Relaxed structures: I4/mmm Sr3Ti2O7(001) on P63/mmc MoSe2(0001)

3 cells of Sr3Ti2O7(001) on 5 of MoSe2(0001), with [1-10] along [1-100]; the film is strained by +4.0% and +0.1% in the plane and −1.1% along its normal. The learned potential PET-MAD placed the film on the substrate, for up to three pairs of terminations. DFT then relaxed up to 6 Å on each side of the interface, with the rest of the substrate held and the rest of the film rigid, and the same atoms of each slab alone.

The interface (20 Mo, 42 O, 40 Se, 18 Sr and 12 Ti atoms), relaxed in r2SCAN+rVV10:
132
Lattice="0 5.733 0 -8.2749 -2.8665 0 0 0 57.6" pbc="T T F"
Se -6.615 -1.911 6.944
Se -8.27 0.955 6.944
Se -4.96 0.955 6.944
Se -1.65 0.955 6.944
Se -3.305 3.822 6.944
Mo -8.272 -0.956 8.598
Mo -4.962 -0.956 8.598
Mo -6.617 1.91 8.598
Mo -3.307 1.91 8.598
Mo -1.652 4.777 8.598
Se -6.617 -1.912 10.247
Se -8.273 0.954 10.247
Se -4.963 0.954 10.247
Se -1.653 0.954 10.247
Se -3.308 3.821 10.247
Se -4.965 -0.956 13.532
Se -6.62 1.911 13.532
Se -3.31 1.911 13.532
Se 0 1.911 13.532
Se -1.655 4.777 13.532
Mo -6.62 -1.911 15.191
Mo -4.965 0.956 15.191
Mo -1.655 0.956 15.191
Mo -3.31 3.822 15.191
Mo 0 3.822 15.191
Se -4.965 -0.956 16.851
Se -6.62 1.911 16.851
Se -3.31 1.911 16.851
Se 0 1.911 16.851
Se -1.655 4.777 16.851
Se -6.62 -1.911 20.095
Se -4.965 0.956 20.095
Se -1.655 0.956 20.095
Se -3.31 3.822 20.095
Se 0 3.822 20.095
Mo -4.965 -0.956 21.754
Mo -6.62 1.911 21.754
Mo -3.31 1.911 21.754
Mo 0 1.911 21.754
Mo -1.655 4.777 21.754
Se -6.62 -1.911 23.413
Se -4.965 0.956 23.413
Se -1.655 0.956 23.413
Se -3.31 3.822 23.413
Se 0 3.822 23.413
Se -4.96 -0.956 26.656
Se -8.271 -0.95 26.659
Se -6.615 1.912 26.656
Se -3.304 1.915 26.657
Se -1.65 4.785 26.661
Mo -6.617 -1.91 28.313
Mo -8.269 0.962 28.314
Mo -4.959 0.956 28.311
Mo -1.651 0.966 28.315
Mo -3.305 3.825 28.315
Se -8.265 -0.952 29.974
Se -4.965 -0.951 29.966
Se -6.604 1.914 29.969
Se -3.314 1.914 29.974
Se -1.651 4.781 29.971
O -7.407 -2.432 32.873
O -4.643 0.476 32.873
O -1.886 3.271 32.873
Sr -7.404 0.6 33.081
Sr -1.887 0.621 33.074
Sr -4.645 3.439 33.086
Ti -7.404 -2.275 34.758
O -6.032 -0.946 34.789
O -3.259 -0.946 34.784
Ti -4.644 0.589 34.758
O -6.018 1.92 34.806
O -3.276 1.922 34.815
O -0.496 1.923 34.806
Ti -1.887 3.459 34.759
O -0.521 4.79 34.793
O -7.404 -2.398 36.735
O -4.646 0.46 36.736
Sr -1.887 0.549 36.749
O -1.887 3.341 36.734
Sr -7.402 0.548 36.75
Sr -4.646 3.414 36.75
Ti -7.403 -2.37 38.687
O -6.025 -0.939 38.654
O -3.267 -0.939 38.654
Ti -4.644 0.497 38.687
O -6.026 1.928 38.654
O -3.266 1.928 38.654
O -0.509 1.928 38.654
Ti -1.886 3.363 38.687
O -0.508 4.794 38.654
Sr -7.403 0.496 40.411
Sr -1.886 0.496 40.411
Sr -4.645 3.363 40.411
O -7.404 -2.371 40.619
O -4.646 0.495 40.619
O -1.887 3.362 40.619
O -7.403 0.492 42.878
O -1.887 0.492 42.878
O -4.645 3.359 42.878
Sr -7.403 -2.369 43.086
Sr -4.645 0.498 43.086
Sr -1.887 3.364 43.086
O -6.026 -0.94 44.842
O -3.266 -0.939 44.844
Ti -7.403 0.496 44.811
Ti -1.886 0.496 44.811
O -6.025 1.927 44.844
O -3.267 1.927 44.842
O -0.508 1.927 44.844
Ti -4.645 3.363 44.811
O -0.509 4.793 44.842
Sr -7.394 -2.367 46.745
Sr -4.636 0.5 46.745
Sr -1.877 3.366 46.745
O -7.408 0.492 46.76
O -1.891 0.492 46.76
O -4.65 3.358 46.76
O -6.021 -0.935 48.708
O -3.265 -0.944 48.707
O -6.024 1.922 48.707
O -3.262 1.931 48.708
O -0.507 1.922 48.707
O -0.504 4.798 48.708
Ti -7.38 0.505 48.75
Ti -1.864 0.505 48.75
Ti -4.622 3.372 48.75
Sr -7.385 -2.365 50.399
Sr -4.627 0.502 50.399
Sr -1.868 3.368 50.399
O -7.412 0.489 50.63
O -1.896 0.489 50.63
O -4.654 3.355 50.63

The strained slab of I4/mmm Sr3Ti2O7(001) alone (42 O, 18 Sr and 12 Ti atoms), relaxed in r2SCAN+rVV10:
72
Lattice="0 5.733 0 -8.2749 -2.8665 0 0 0 32" pbc="T T F"
O -7.406 -2.443 7.117
O -4.648 0.424 7.117
O -1.89 3.289 7.117
Sr -7.406 0.596 7.341
Sr -1.889 0.596 7.341
Sr -4.648 3.461 7.34
Ti -7.405 -2.288 9.003
O -6.037 -0.953 9.045
O -3.259 -0.954 9.046
Ti -4.647 0.578 9.003
O -6.017 1.913 9.046
O -3.279 1.913 9.046
O -0.5 1.914 9.045
Ti -1.889 3.445 9.003
O -0.521 4.781 9.046
O -7.407 -2.409 10.982
Sr -7.407 0.535 11.002
O -4.648 0.458 10.982
Sr -1.89 0.535 11.002
O -1.889 3.325 10.982
Sr -4.649 3.401 11.001
Ti -7.405 -2.382 12.935
O -6.027 -0.951 12.903
O -3.27 -0.951 12.902
Ti -4.647 0.485 12.935
O -6.028 1.915 12.902
O -3.269 1.915 12.903
O -0.512 1.915 12.902
Ti -1.889 3.351 12.935
O -0.511 4.782 12.903
Sr -7.406 0.484 14.66
Sr -1.889 0.484 14.66
Sr -4.647 3.351 14.66
O -7.407 -2.384 14.868
O -4.648 0.483 14.868
O -1.89 3.35 14.868
O -7.406 0.48 17.127
O -1.889 0.48 17.127
O -4.648 3.346 17.127
Sr -7.406 -2.381 17.335
Sr -4.648 0.485 17.335
Sr -1.889 3.352 17.335
O -6.028 -0.952 19.091
O -3.269 -0.952 19.093
Ti -7.406 0.484 19.06
Ti -1.889 0.484 19.06
O -6.027 1.915 19.093
O -3.27 1.914 19.091
O -0.511 1.915 19.093
Ti -4.647 3.35 19.06
O -0.512 4.781 19.091
Sr -7.397 -2.379 20.994
O -7.411 0.48 21.009
Sr -4.638 0.488 20.994
O -1.894 0.479 21.009
O -4.652 3.346 21.009
Sr -1.88 3.354 20.994
O -3.268 -0.957 22.955
O -6.023 -0.947 22.957
Ti -7.383 0.493 22.999
Ti -1.867 0.493 22.999
O -6.026 1.91 22.955
O -3.265 1.919 22.957
O -0.51 1.91 22.955
Ti -4.625 3.359 22.999
O -0.507 4.786 22.957
Sr -7.388 -2.377 24.648
Sr -4.63 0.49 24.648
Sr -1.871 3.356 24.648
O -7.415 0.476 24.879
O -1.899 0.476 24.879
O -4.657 3.343 24.879
